Relaxed point defects in Y2Se2S (Immm)

Each is one defect in a periodic cell, named by the atoms that it adds and removes. Nearby atoms may have rearranged, and its site needn't be the most stable one. Unless it was free, the lattice is the bulk crystal's, which may come from another functional.

One S vacancy (S9Se20Y20, charge +2), loosely relaxed in r2SCAN+rVV10:
49
Lattice="3.9714 -11.3127 0 9.9284 2.8282 -6.1108 9.9284 -2.8282 6.1108" pbc="T T T"
Y 13.911 -8.483 -4.186
Y 9.988 -2.78 -4.205
Y 13.901 -2.844 -4.174
Se 9.826 -5.659 -4.051
Se 9.93 0.012 -3.946
Se 13.895 -0.026 -3.948
Se 13.895 -5.662 -3.839
Se 7.943 -8.504 -2.17
Se 15.905 -8.458 -2.136
Se 11.902 -8.446 -2.145
Y 11.684 -5.659 -2.105
Y 16.109 -5.672 -2.106
Se 11.923 -2.864 -2.123
Se 15.879 -2.874 -2.12
Se 8.045 -2.834 -2.067
Y 7.886 -5.713 -1.909
Y 3.961 -0.009 -1.933
Y 7.96 0.045 -1.896
Y 11.917 0.007 -1.915
Y 15.885 -0.003 -1.913
S 13.906 -11.277 0
S 21.842 -11.301 0.013
S 2.006 -5.668 -0.006
S 5.937 -5.654 -0.001
S 9.929 -5.659 -0.001
S 17.87 -5.663 -0.001
S 1.987 -0.004 -0.003
S 5.957 -0.019 -0.019
S 13.895 -0.043 -0.006
Y 7.963 -11.369 1.89
Y 19.84 -11.366 1.89
Y 11.915 -11.318 1.907
Y 15.885 -11.328 1.908
Y 7.891 -5.612 1.912
Se 8.034 -8.486 2.056
Se 15.881 -8.458 2.119
Se 11.92 -8.447 2.115
Y 16.114 -5.663 2.102
Y 11.694 -5.647 2.099
Se 11.893 -2.862 2.13
Se 15.899 -2.876 2.139
Se 7.936 -2.823 2.162
Se 13.904 -5.659 3.835
Se 9.937 -11.326 3.945
Se 13.906 -11.295 3.941
Se 9.838 -5.663 4.047
Y 9.978 -8.538 4.195
Y 13.9 -8.477 4.167
Y 9.91 -2.78 4.217

One Se vacancy (S10Se19Y20, charge +2), loosely relaxed in r2SCAN+rVV10:
49
Lattice="3.9714 -11.3127 0 9.9284 2.8282 -6.1108 9.9284 -2.8282 6.1108" pbc="T T T"
Y 13.766 -8.506 -4.401
Y 13.902 -2.845 -4.267
Y 9.934 -2.877 -4.206
Se 9.961 -5.689 -3.95
Se 10.056 0.031 -3.884
Se 13.768 0.078 -3.879
Se 14.013 -5.736 -3.842
Se 12.007 -8.549 -2.206
Se 11.957 -2.964 -2.172
Se 15.858 -2.696 -2.188
Se 7.969 -8.505 -2.125
Se 7.998 -2.849 -2.133
Y 3.969 -0.013 -2.011
Y 7.994 -0.037 -1.957
Y 15.83 0.113 -1.954
Y 11.937 -5.775 -1.894
Y 7.963 -5.672 -1.925
Y 15.875 -5.337 -1.764
Y 11.913 -0.316 -1.794
S 5.991 0.008 -0.062
S 17.833 0.022 -0.054
S 5.952 -11.31 -0.002
S 13.922 -11.262 0.019
S 17.855 -11.253 0.017
S 5.951 -5.653 -0.013
S 9.931 -5.708 0.007
S 13.919 -5.732 0.045
S 17.868 -5.674 0.031
S 21.836 -5.68 -0.005
Y 8.079 -11.28 1.706
Y 11.938 -11.29 1.92
Y 19.83 -11.333 1.929
Y 11.903 -5.664 1.939
Y 7.949 -5.639 1.881
Y 15.89 -11.29 1.981
Y 15.898 -5.683 1.994
Se 11.884 -8.478 2.149
Se 7.896 -2.802 2.117
Se 11.907 -2.82 2.105
Se 15.921 -2.847 2.124
Se 15.892 -8.487 2.162
Se 7.808 -8.522 2.263
Se 9.842 -11.259 3.905
Se 13.875 -11.31 3.976
Se 13.886 -5.655 3.983
Se 9.893 -5.639 3.952
Y 9.909 -2.818 4.094
Y 13.885 -8.477 4.17
Y 9.906 -8.45 4.184

One Y vacancy (S10Se20Y19, charge -3), relaxed in r2SCAN+rVV10:
49
Lattice="3.9714 -11.3127 0 9.9284 2.8282 -6.1108 9.9284 -2.8282 6.1108" pbc="T T T"
Y 9.933 -2.747 -4.153
Y 13.894 -2.902 -4.147
Se 13.903 -5.663 -3.969
Se 9.909 -5.626 -3.963
Se 9.927 0.004 -3.966
Se 13.894 -0.027 -3.985
Se 7.934 -8.474 -2.201
Se 15.913 -2.846 -2.16
Se 11.813 -8.475 -2.052
Se 16 -8.487 -2.059
Se 7.916 -2.827 -2.15
Se 11.914 -2.833 -2.13
Y 15.841 -5.753 -1.994
Y 11.962 -5.725 -1.999
Y 7.996 0.101 -1.984
Y 11.875 0.07 -1.987
Y 7.952 -5.651 -1.929
Y 3.983 0.016 -1.914
Y 15.879 -0.005 -1.917
S 2.119 -0.017 -0.07
S 17.753 0.03 -0.069
S 13.902 -11.31 0.002
S 13.899 -5.657 0.003
S 5.965 -5.647 0.001
S 9.924 -5.619 -0.003
S 17.88 -5.64 -0.008
S 5.983 -0.044 -0.007
S 13.887 -0.042 -0.005
Y 7.847 -11.331 1.915
Y 11.909 -11.343 1.891
Y 15.905 -11.344 1.887
Y 19.972 -11.301 1.913
Y 15.908 -5.654 1.892
Y 7.956 -5.636 1.931
Y 11.911 -5.64 1.903
Se 7.963 -8.472 2.143
Se 15.896 -2.835 2.122
Se 11.916 -8.484 2.168
Se 15.877 -8.493 2.16
Se 7.998 -2.832 2.2
Se 11.868 -2.837 2.199
Se 9.951 -11.307 3.91
Se 13.911 -11.306 3.938
Se 13.917 -5.668 3.915
Se 9.947 -5.665 3.959
Y 9.919 -8.501 4.199
Y 13.899 -8.493 4.202
Y 9.933 -2.819 4.434
S 11.917 -8.494 6.105

One Y vacancy (S10Se20Y19, charge -2, atomic moments summing to 0.6 μB), loosely relaxed in r2SCAN+rVV10:
49
Lattice="3.9714 -11.3127 0 9.9284 2.8282 -6.1108 9.9284 -2.8282 6.1108" pbc="T T T"
Y 13.897 -2.901 -4.168
Y 9.931 -2.747 -4.17
Se 13.896 -5.676 -3.957
Se 9.922 -5.63 -3.959
Se 9.922 0.026 -3.957
Se 13.878 -0.021 -3.986
Se 7.992 -8.481 -2.186
Se 15.906 -2.832 -2.161
Se 11.883 -8.483 -2.063
Se 15.925 -8.481 -2.065
Se 7.922 -2.842 -2.146
Se 11.915 -2.828 -2.133
Y 11.959 -5.672 -1.977
Y 15.84 -5.69 -1.98
Y 7.992 0.029 -1.964
Y 11.876 0.028 -1.97
Y 7.957 -5.656 -1.929
Y 3.986 0 -1.928
Y 15.877 -0.001 -1.936
S 2.121 -0.019 -0.074
S 17.747 0.024 -0.075
S 13.903 -11.318 0.016
S 17.871 -5.663 -0.014
S 5.97 -5.648 -0.001
S 9.935 -5.646 -0.005
S 13.901 -5.647 0.01
S 5.987 -0.013 -0.007
S 13.881 -0.013 -0.01
Y 7.844 -11.324 1.884
Y 11.907 -11.338 1.908
Y 15.909 -11.344 1.902
Y 19.967 -11.304 1.873
Y 15.903 -5.662 1.896
Y 7.957 -5.634 1.93
Y 11.914 -5.641 1.914
Se 7.95 -8.47 2.142
Se 15.911 -2.838 2.121
Se 11.918 -8.486 2.163
Se 15.883 -8.501 2.158
Se 7.998 -2.825 2.195
Se 11.867 -2.835 2.197
Se 9.901 -11.303 3.922
Se 13.921 -5.672 3.925
Se 13.914 -11.309 3.955
Se 9.943 -5.667 3.962
Y 9.919 -8.49 4.19
Y 13.902 -8.493 4.2
Y 9.932 -2.825 4.43
S 11.913 -8.495 6.102

One interstitial Se atom (S10Se21Y20, charge -2), relaxed in r2SCAN+rVV10:
51
Lattice="3.9714 -11.3127 0 9.9284 2.8282 -6.1108 9.9284 -2.8282 6.1108" pbc="T T T"
Y 9.691 -2.806 -4.373
Y 13.846 -8.452 -4.194
Y 13.797 -2.828 -4.219
Se 13.84 0.021 -3.978
Se 9.935 -5.669 -3.87
Se 13.953 -5.631 -3.88
Se 9.93 0.067 -3.856
Se 15.788 -2.762 -2.28
Se 15.822 -8.493 -2.226
Se 7.904 -2.803 -2.162
Se 11.791 -2.801 -2.243
Se 7.898 -8.466 -2.125
Se 11.895 -8.449 -2.129
Y 7.903 -5.631 -1.921
Y 11.932 -5.601 -1.919
Y 3.915 0 -1.902
Y 7.911 0.034 -1.904
Y 11.9 0.018 -1.902
Y 15.841 0.017 -1.947
Y 16.046 -5.635 -1.75
S 5.901 -11.287 -0.005
S 9.889 -11.29 0.005
S 13.879 -11.292 0.017
S 21.792 -11.236 -0.013
S 17.861 -7.059 0.005
S 5.904 -5.627 -0.014
S 9.905 -5.629 -0.008
S 13.907 -5.607 -0.004
S 21.761 -5.644 -0.02
Se 17.81 -4.038 -0.01
S 13.881 -0.021 0.017
Y 16.039 -5.638 1.748
Y 7.899 -11.295 1.919
Y 11.887 -11.262 1.918
Y 15.857 -11.279 1.943
Y 19.828 -11.284 1.948
Y 11.934 -5.65 1.891
Y 7.904 -5.629 1.897
Se 7.903 -8.46 2.149
Se 7.913 -2.792 2.127
Se 11.888 -2.796 2.146
Se 11.792 -8.456 2.223
Se 15.796 -8.5 2.219
Se 15.802 -2.758 2.262
Se 9.922 -11.33 3.878
Se 9.958 -5.585 3.85
Se 13.947 -5.633 3.874
Se 13.856 -11.289 3.966
Y 13.814 -8.436 4.195
Y 9.884 -2.813 4.17
Y 9.694 -8.462 4.351

One interstitial Se atom (S10Se21Y20, charge -1, atomic moments summing to 0.7 μB), relaxed in r2SCAN+rVV10:
51
Lattice="3.9714 -11.3127 0 9.9284 2.8282 -6.1108 9.9284 -2.8282 6.1108" pbc="T T T"
Y 9.774 -2.807 -4.3
Y 13.85 -8.457 -4.195
Y 13.816 -2.816 -4.219
Se 13.844 0.025 -3.969
Se 9.935 -5.663 -3.892
Se 13.922 -5.63 -3.906
Se 9.93 0.057 -3.869
Se 15.791 -2.766 -2.26
Se 15.824 -8.484 -2.211
Se 7.907 -2.803 -2.173
Se 11.819 -2.803 -2.22
Se 7.901 -8.46 -2.129
Se 11.89 -8.452 -2.138
Y 7.904 -5.634 -1.922
Y 11.916 -5.612 -1.918
Y 3.915 0.012 -1.901
Y 7.909 0.037 -1.902
Y 11.895 0.021 -1.899
Y 15.843 0.021 -1.941
Y 15.965 -5.637 -1.824
S 5.904 -11.288 -0.002
S 9.889 -11.289 0.006
S 13.874 -11.291 0.014
S 17.848 -11.297 0.013
S 21.795 -11.29 -0.008
S 17.862 -6.872 0.007
S 5.91 -5.626 -0.014
S 9.902 -5.627 -0.009
S 13.903 -5.612 -0.006
S 21.765 -5.639 -0.016
Se 17.808 -4.224 -0.015
Y 15.961 -5.638 1.82
Y 7.9 -11.297 1.917
Y 11.886 -11.273 1.917
Y 15.854 -11.287 1.942
Y 19.823 -11.288 1.944
Y 7.906 -5.622 1.897
Y 11.921 -5.64 1.892
Se 7.907 -2.796 2.132
Se 11.886 -2.797 2.147
Se 7.904 -8.457 2.161
Se 11.815 -8.455 2.199
Se 15.799 -8.492 2.204
Se 15.801 -2.764 2.244
Se 9.924 -11.321 3.898
Se 9.955 -5.592 3.867
Se 13.922 -5.634 3.898
Se 13.856 -11.289 3.967
Y 13.825 -8.445 4.193
Y 9.885 -2.806 4.171
Y 9.775 -8.463 4.281

One interstitial Y atom (S10Se20Y21, charge +3), loosely relaxed in r2SCAN+rVV10:
51
Lattice="3.9714 -11.3127 0 9.9284 2.8282 -6.1108 9.9284 -2.8282 6.1108" pbc="T T T"
Y 13.947 -8.403 -4.161
Y 13.861 -2.811 -4.22
Y 9.988 -2.906 -4.13
Se 9.922 -5.664 -3.965
Se 13.879 -5.626 -3.967
Se 9.917 0.001 -4.038
Se 13.872 0.003 -3.985
Se 7.934 -8.494 -2.151
Se 11.916 -8.494 -2.19
Se 15.901 -8.521 -2.152
Se 7.95 -2.822 -2.166
Se 11.94 -2.831 -2.127
Se 15.894 -2.839 -2.086
Y 15.835 -5.744 -1.959
Y 15.829 0.067 -1.984
Y 7.933 -5.651 -1.897
Y 11.903 -5.673 -1.901
Y 3.929 0.006 -1.911
Y 7.938 0.003 -1.88
Y 11.944 -0.02 -1.897
S 5.952 -11.3 -0.011
S 5.95 -5.666 0.029
S 9.935 -5.663 0.029
S 13.903 -5.673 0.003
S 21.836 -5.666 0.002
S 17.873 -5.555 0.006
Y 17.867 -2.823 -0.005
S 17.87 -0.094 -0.013
S 5.946 0.003 -0.041
S 9.932 0.004 -0.033
S 13.902 0.008 -0.016
Y 7.951 -11.293 1.894
Y 11.917 -11.316 1.888
Y 15.889 -11.322 1.905
Y 7.948 -5.658 1.872
Y 11.95 -5.663 1.902
Y 19.795 -11.252 1.962
Y 15.83 -5.754 1.983
Se 11.922 -8.475 2.14
Se 11.925 -2.844 2.117
Se 15.893 -2.84 2.071
Se 7.936 -8.472 2.181
Se 15.89 -8.509 2.16
Se 7.934 -2.831 2.157
Se 13.892 -11.295 3.939
Se 9.933 -11.319 3.958
Se 9.919 -5.656 4.034
Se 13.883 -5.642 3.985
Y 9.986 -8.557 4.136
Y 9.979 -2.74 4.122
Y 13.896 -8.478 4.195

S in place of one Y atom (S11Se20Y19, charge +1), loosely relaxed in r2SCAN+rVV10:
50
Lattice="3.9714 -11.3127 0 9.9284 2.8282 -6.1108 9.9284 -2.8282 6.1108" pbc="T T T"
Y 9.91 -3.115 -4.371
Y 13.884 -2.821 -4.262
Se 13.839 0.015 -3.954
Se 9.959 -5.778 -3.943
Se 13.854 -5.713 -3.909
Se 9.939 0.33 -3.894
S 13.892 -8.657 -3.595
Se 8.038 -2.891 -2.256
Se 11.814 -2.798 -2.307
Se 8.063 -8.531 -2.17
Se 12.103 -8.52 -2.169
Se 15.68 -8.467 -2.18
Se 15.839 -2.769 -2.201
Y 15.831 -5.498 -1.956
Y 15.894 0.049 -1.963
Y 7.945 -5.735 -1.917
Y 11.942 -5.563 -1.888
Y 11.944 -0.066 -1.858
Y 3.966 -0.043 -1.945
Y 7.946 -0.16 -1.845
S 17.839 -5.728 -0.072
S 9.975 -11.274 -0.003
S 17.844 -11.3 -0.001
S 9.949 -5.704 -0.013
S 5.959 -5.638 -0.03
S 13.892 -5.62 0.009
S 2.091 -0.048 -0.039
S 9.944 -0.028 0.029
S 17.765 -0.016 -0.046
Y 19.891 -11.425 1.8
Y 7.917 -11.291 1.802
Y 15.887 -5.708 1.901
Y 7.946 -5.609 1.909
Y 15.892 -11.366 1.985
Y 11.929 -11.324 1.98
Y 11.91 -5.647 1.957
Se 7.873 -8.455 2.118
Se 11.919 -8.486 2.101
Se 15.915 -8.529 2.13
Se 15.965 -2.895 2.173
Se 7.988 -2.806 2.177
Se 11.875 -2.845 2.187
Se 9.825 -11.281 3.931
Se 13.94 -5.693 3.944
Se 13.911 -11.313 4.01
Se 9.907 -5.663 3.964
Y 9.898 -8.458 4.08
Y 13.906 -8.503 4.14
Y 9.928 -2.83 4.383
S 11.886 -8.47 6.046

S in place of one Y atom (S11Se20Y19, charge -1), relaxed in r2SCAN+rVV10:
50
Lattice="3.9714 -11.3127 0 9.9284 2.8282 -6.1108 9.9284 -2.8282 6.1108" pbc="T T T"
Y 9.928 -2.965 -4.235
Y 13.893 -2.716 -4.229
Se 9.969 -5.777 -3.951
Se 13.936 -5.426 -3.981
Se 9.865 -0.274 -4.001
Se 13.821 0.117 -3.971
S 13.924 -8.534 -3.22
Se 8.029 -8.555 -2.216
Se 7.922 -2.97 -2.169
Se 11.913 -2.821 -2.15
Se 15.912 -2.691 -2.194
Se 12.046 -8.546 -1.989
Se 15.779 -8.397 -1.966
Y 12.004 -5.593 -2.007
Y 15.846 -5.438 -1.979
Y 7.985 -0.199 -1.969
Y 11.802 -0.031 -2.018
Y 7.966 -5.762 -1.947
Y 3.961 -0.057 -1.95
Y 15.858 0.107 -1.949
S 21.715 -11.253 -0.065
S 17.845 -5.746 -0.059
S 2.098 0.001 -0.058
S 9.951 -11.297 -0.027
S 9.96 -5.69 -0.044
S 5.976 -5.612 -0.034
S 13.905 -5.637 -0.014
S 9.914 -0.016 -0.011
S 13.853 -0.003 -0.039
Y 19.91 -11.416 1.803
Y 7.88 -11.211 1.817
Y 15.894 -11.382 1.892
Y 11.904 -11.291 1.912
Y 15.895 -5.747 1.879
Y 7.967 -5.55 1.878
Y 11.907 -5.639 1.897
Se 15.894 -8.558 2.128
Se 11.913 -8.466 2.128
Se 7.917 -8.394 2.129
Se 15.922 -2.911 2.129
Se 7.979 -2.761 2.184
Se 11.854 -2.847 2.182
Se 13.91 -11.31 3.941
Se 9.841 -11.233 3.9
Se 13.919 -5.704 3.906
Se 9.926 -5.627 3.939
Y 13.905 -8.515 4.169
Y 9.913 -8.421 4.156
Y 9.918 -2.806 4.413
S 11.911 -8.489 6.054

S in place of one Y atom (S11Se20Y19, charge -3), relaxed in r2SCAN+rVV10:
50
Lattice="3.9714 -11.3127 0 9.9284 2.8282 -6.1108 9.9284 -2.8282 6.1108" pbc="T T T"
S 11.944 -2.851 -6.091
Y 13.915 -2.908 -4.125
Y 9.964 -2.758 -4.113
Se 13.929 -5.666 -3.918
Se 9.911 -5.61 -3.877
Se 9.989 -0.016 -3.897
Se 13.977 -0.029 -3.908
Se 8.007 -8.472 -2.177
Se 15.915 -2.882 -2.173
Se 11.898 -8.476 -2.073
Se 7.947 -2.819 -2.101
Se 11.951 -2.835 -2.088
Se 16.034 -8.497 -2.01
Y 15.875 -5.759 -1.959
Y 11.992 -5.716 -1.949
Y 7.973 -5.646 -1.875
Y 8.026 0.09 -1.939
Y 11.941 0.059 -1.938
Y 4 0.016 -1.847
Y 15.97 -0.02 -1.827
S 21.703 -10.236 -0.071
S 13.948 -11.319 0.039
S 13.94 -5.653 0.041
S 5.99 -5.639 0.036
S 9.956 -5.62 0.038
S 17.91 -5.623 0.031
S 17.814 -1.014 -0.013
S 2.117 -0.021 -0.01
S 6.019 -0.041 0.035
S 13.963 -0.05 0.047
Y 11.95 -11.329 1.925
Y 15.963 -11.339 1.919
Y 20.04 -11.299 1.936
Y 15.937 -5.653 1.943
Y 11.956 -5.634 1.933
Y 7.869 -11.34 1.959
Y 7.985 -5.648 1.965
Se 7.986 -8.474 2.164
Se 11.955 -8.479 2.188
Se 15.921 -8.49 2.191
Se 15.886 -2.859 2.213
Se 8.044 -2.828 2.278
Se 11.88 -2.829 2.273
Se 9.951 -11.275 3.896
Se 13.99 -11.282 3.943
Se 10.012 -5.682 3.961
Se 13.941 -5.668 3.966
Y 9.948 -8.496 4.219
Y 13.934 -8.486 4.223
Y 9.945 -2.81 4.496

S in place of one Y atom (S11Se20Y19, charge -2, atomic moments summing to 0.6 μB), loosely relaxed in r2SCAN+rVV10:
50
Lattice="3.9714 -11.3127 0 9.9284 2.8282 -6.1108 9.9284 -2.8282 6.1108" pbc="T T T"
S 11.94 -2.86 -6.092
Y 13.917 -2.907 -4.15
Y 9.967 -2.762 -4.126
Se 13.934 -5.685 -3.903
Se 9.927 -5.613 -3.871
Se 9.989 -0.005 -3.884
Se 13.961 -0.025 -3.913
Se 8.06 -8.482 -2.17
Se 15.903 -2.866 -2.171
Se 11.974 -8.481 -2.081
Se 7.957 -2.835 -2.097
Se 11.957 -2.837 -2.093
Se 15.961 -8.493 -2.021
Y 7.983 -5.654 -1.871
Y 11.991 -5.676 -1.925
Y 15.887 -5.691 -1.931
Y 4.001 0.002 -1.863
Y 8.023 0.029 -1.919
Y 11.941 0.009 -1.924
Y 15.955 -0.012 -1.841
S 21.708 -10.23 -0.092
S 9.993 -11.326 0.036
S 13.949 -11.326 0.049
S 17.929 -11.326 0.045
S 5.993 -5.643 0.032
S 9.967 -5.643 0.042
S 13.945 -5.644 0.047
S 17.904 -5.649 0.029
S 17.799 -1.008 -0.014
S 2.114 -0.016 -0.019
Y 7.865 -11.335 1.913
Y 11.947 -11.326 1.938
Y 15.965 -11.336 1.932
Y 20.044 -11.297 1.904
Y 11.96 -5.635 1.943
Y 15.933 -5.656 1.951
Y 7.985 -5.648 1.96
Se 7.972 -8.476 2.168
Se 11.951 -8.483 2.186
Se 15.93 -8.491 2.191
Se 15.902 -2.854 2.21
Se 8.036 -2.826 2.276
Se 11.88 -2.827 2.269
Se 9.889 -11.276 3.908
Se 13.989 -11.282 3.955
Se 10.004 -5.679 3.964
Se 13.944 -5.672 3.978
Y 9.946 -8.485 4.215
Y 13.937 -8.487 4.221
Y 9.941 -2.812 4.486

Se in place of one Y atom (S10Se21Y19, charge +1), relaxed in r2SCAN+rVV10:
50
Lattice="3.9714 -11.3127 0 9.9284 2.8282 -6.1108 9.9284 -2.8282 6.1108" pbc="T T T"
Y 9.914 -2.885 -4.273
Y 13.892 -2.723 -4.301
Se 9.944 -5.68 -3.955
Se 13.858 0.026 -3.96
Se 13.867 -5.834 -3.931
Se 9.925 0.105 -3.911
Se 13.897 -8.462 -3.827
Se 11.923 -2.844 -2.272
Se 8.024 -8.507 -2.169
Se 12.062 -8.508 -2.204
Se 15.727 -8.476 -2.206
Se 7.981 -2.876 -2.189
Se 15.813 -2.803 -2.221
Y 7.936 -5.701 -1.948
Y 11.894 -5.604 -1.883
Y 15.856 -5.543 -1.901
Y 7.95 -0.124 -1.89
Y 11.894 -0.073 -1.89
Y 3.955 -0.023 -1.936
Y 15.881 0.033 -1.928
S 9.956 -11.269 -0.013
S 17.826 -11.283 -0.009
S 5.95 -5.665 -0.033
S 9.929 -5.705 -0.014
S 17.841 -5.711 -0.036
S 13.879 -5.639 0.013
S 2.04 -0.012 -0.008
S 9.93 -0.037 0.026
S 17.791 -0.011 -0.009
Y 7.93 -11.281 1.821
Y 19.856 -11.348 1.83
Y 15.872 -5.681 1.924
Y 7.938 -5.631 1.908
Y 15.876 -11.353 1.967
Y 11.909 -11.331 1.955
Y 11.894 -5.651 1.958
Se 7.873 -8.464 2.147
Se 11.896 -8.49 2.11
Se 15.887 -8.512 2.115
Se 15.915 -2.853 2.168
Se 7.955 -2.822 2.188
Se 11.866 -2.842 2.193
Se 9.836 -11.298 3.94
Se 13.888 -11.318 3.991
Se 9.895 -5.668 3.969
Se 13.909 -5.683 3.957
Y 9.899 -8.475 4.124
Y 13.891 -8.506 4.13
Y 9.914 -2.838 4.338
S 11.893 -8.49 6.064

Se in place of one Y atom (S10Se21Y19, charge -1), loosely relaxed in r2SCAN+rVV10:
50
Lattice="3.9714 -11.3127 0 9.9284 2.8282 -6.1108 9.9284 -2.8282 6.1108" pbc="T T T"
Se 12.878 -9.168 -4.341
Y 9.895 -2.953 -4.239
Y 13.886 -2.846 -4.161
Se 13.859 0.027 -3.983
Se 9.922 -5.721 -3.925
Se 13.863 -5.604 -3.93
Se 10.001 -0.093 -3.886
Se 8.018 -8.532 -2.202
Se 7.937 -2.911 -2.16
Se 11.85 -2.751 -2.181
Se 12.005 -8.508 -2.119
Se 15.951 -8.446 -2.072
Se 15.908 -2.785 -2.133
Y 15.829 -5.689 -1.993
Y 15.852 0.046 -2.01
Y 7.95 -5.731 -1.902
Y 11.96 -5.548 -1.941
Y 7.944 -0.122 -1.88
Y 3.987 -0.041 -1.905
Y 11.955 0.153 -1.876
S 21.723 -10.74 -0.147
S 2.102 -0.016 -0.083
S 13.907 -11.302 0.012
S 9.954 -5.695 0.003
S 5.964 -5.643 0.013
S 13.886 -5.627 0.013
S 17.87 -5.637 -0.018
S 13.925 -0.053 0.005
S 5.999 -0.007 0.008
Y 19.927 -11.429 1.845
Y 7.816 -11.272 1.916
Y 11.922 -11.306 1.932
Y 15.917 -11.35 1.925
Y 15.886 -5.722 1.892
Y 7.948 -5.611 1.944
Y 11.915 -5.647 1.941
Se 7.941 -8.436 2.133
Se 11.923 -8.47 2.151
Se 15.897 -8.527 2.164
Se 15.909 -2.917 2.159
Se 8.004 -2.805 2.179
Se 11.898 -2.834 2.171
Se 9.922 -11.272 3.903
Se 13.948 -11.29 3.947
Se 13.925 -5.694 3.943
Se 9.932 -5.623 3.996
Y 9.912 -8.462 4.167
Y 13.908 -8.494 4.205
Y 9.997 -2.777 4.337
S 11.899 -8.485 6.097

Se in place of one Y atom (S10Se21Y19, charge -3), relaxed in r2SCAN+rVV10:
50
Lattice="3.9714 -11.3127 0 9.9284 2.8282 -6.1108 9.9284 -2.8282 6.1108" pbc="T T T"
S 11.938 -2.849 -6.094
Y 13.911 -2.916 -4.135
Y 9.958 -2.763 -4.114
Se 13.923 -5.674 -3.922
Se 9.904 -5.603 -3.877
Se 10.004 -0.033 -3.868
Se 13.976 -0.035 -3.907
Se 7.993 -8.468 -2.164
Se 15.908 -2.888 -2.187
Se 11.879 -8.476 -2.052
Se 7.943 -2.822 -2.099
Se 11.953 -2.837 -2.093
Se 16.031 -8.499 -2.007
Y 15.874 -5.761 -1.966
Y 11.991 -5.715 -1.949
Y 7.969 -5.641 -1.875
Y 8.021 0.088 -1.931
Y 11.955 0.054 -1.925
Y 3.997 0.019 -1.84
Y 15.967 -0.031 -1.828
S 21.674 -10.203 -0.098
S 13.948 -11.318 0.04
S 13.944 -5.652 0.036
S 5.987 -5.636 0.029
S 9.954 -5.612 0.035
S 17.909 -5.609 0.025
S 2.115 -0.019 -0.008
S 6.015 -0.044 0.04
Se 17.917 -1.109 0.075
S 13.962 -0.057 0.053
Y 11.946 -11.332 1.925
Y 15.963 -11.327 1.918
Y 11.96 -5.634 1.924
Y 15.936 -5.64 1.942
Y 7.866 -11.349 1.962
Y 20.022 -11.274 1.953
Y 7.983 -5.655 1.958
Se 7.984 -8.481 2.158
Se 11.956 -8.481 2.179
Se 15.919 -8.477 2.188
Se 15.869 -2.852 2.228
Se 8.04 -2.833 2.275
Se 11.896 -2.823 2.254
Se 9.949 -11.276 3.895
Se 13.987 -11.269 3.937
Se 10.022 -5.683 3.938
Se 13.938 -5.666 3.963
Y 9.948 -8.495 4.209
Y 13.93 -8.475 4.219
Y 9.975 -2.78 4.458

Se in place of one Y atom (S10Se21Y19, charge -2, atomic moments summing to 0.7 μB), loosely relaxed in r2SCAN+rVV10:
50
Lattice="3.9714 -11.3127 0 9.9284 2.8282 -6.1108 9.9284 -2.8282 6.1108" pbc="T T T"
S 11.947 -2.856 -6.085
Y 13.908 -2.873 -4.14
Y 9.95 -2.789 -4.129
Se 9.913 -5.618 -3.891
Se 13.943 -5.636 -3.923
Se 9.963 -0.019 -3.916
Se 13.938 -0.008 -3.944
Se 7.981 -8.469 -2.162
Se 11.91 -8.465 -2.105
Se 15.939 -2.851 -2.118
Se 7.956 -2.814 -2.101
Se 11.941 -2.804 -2.108
Se 16.018 -8.491 -2.014
Y 15.886 -5.757 -1.932
Y 11.991 -5.702 -1.947
Y 7.969 -5.642 -1.875
Y 15.881 -0.006 -1.909
Y 7.981 0.087 -1.915
Y 11.918 0.085 -1.936
Y 3.987 0.011 -1.843
S 21.74 -10.308 -0.099
S 9.981 -11.329 0.049
S 13.937 -11.316 0.026
S 5.992 -5.637 0.045
S 9.962 -5.626 0.028
S 13.943 -5.65 0.035
S 17.907 -5.609 0.026
S 13.962 -0.053 0.028
S 2.109 -0.006 -0.005
Se 18.019 -1.172 0.203
Y 11.954 -11.33 1.928
Y 15.953 -11.333 1.911
Y 11.969 -5.647 1.921
Y 7.862 -11.313 1.961
Y 19.975 -11.289 1.972
Y 15.929 -5.655 1.957
Y 8.001 -5.647 1.952
Se 7.986 -8.471 2.182
Se 11.954 -8.49 2.188
Se 15.923 -8.486 2.187
Se 15.856 -2.864 2.23
Se 11.904 -2.831 2.234
Se 8.024 -2.836 2.276
Se 9.965 -11.298 3.938
Se 13.988 -11.285 3.937
Se 10.027 -5.685 3.936
Se 13.934 -5.674 3.974
Y 9.959 -8.485 4.22
Y 13.94 -8.486 4.218
Y 10.008 -2.802 4.419

Y in place of one S atom (S9Se20Y21, charge +3), relaxed in r2SCAN+rVV10:
50
Lattice="3.9714 -11.3127 0 9.9284 2.8282 -6.1108 9.9284 -2.8282 6.1108" pbc="T T T"
Y 13.91 -8.438 -4.231
Y 9.945 -2.762 -4.221
Y 13.912 -2.791 -4.203
Se 9.905 -5.61 -3.976
Se 13.912 0.053 -3.96
Se 13.893 -5.614 -3.899
Se 9.932 0.055 -3.925
Se 7.961 -2.803 -2.159
Se 7.968 -8.442 -2.14
Se 11.937 -8.434 -2.076
Se 15.877 -8.422 -2.072
Se 11.916 -2.776 -2.136
Se 15.879 -2.765 -2.142
Y 11.827 -5.54 -1.982
Y 15.967 -5.524 -1.987
Y 7.893 -0.018 -1.957
Y 11.979 -0.007 -1.96
Y 7.954 -5.626 -1.904
Y 3.966 0.027 -1.905
Y 15.892 0.054 -1.908
S 5.961 -11.268 0.022
S 9.934 -11.289 0.004
S 17.876 -11.277 0.014
S 21.851 -11.26 0.026
S 13.899 -11.121 0.001
Y 13.904 -8.413 -0.004
S 5.956 -5.596 -0.028
S 9.921 -5.595 -0.017
S 17.881 -5.612 -0.016
Y 7.973 -11.274 1.899
Y 19.842 -11.249 1.897
Y 7.936 -5.608 1.907
Y 15.969 -5.526 1.94
Y 11.874 -11.347 1.975
Y 15.939 -11.322 1.971
Y 11.826 -5.542 1.956
Se 7.96 -8.449 2.132
Se 11.929 -8.436 2.066
Se 15.88 -8.417 2.067
Se 11.917 -2.775 2.131
Se 15.87 -2.754 2.134
Se 7.947 -2.796 2.16
Se 13.913 -11.259 3.946
Se 13.906 -5.616 3.862
Se 9.918 -11.252 3.971
Se 9.923 -5.618 3.953
Y 9.914 -8.435 4.199
Y 13.898 -8.431 4.223
Y 9.924 -2.772 4.206
S 11.92 -8.426 6.083
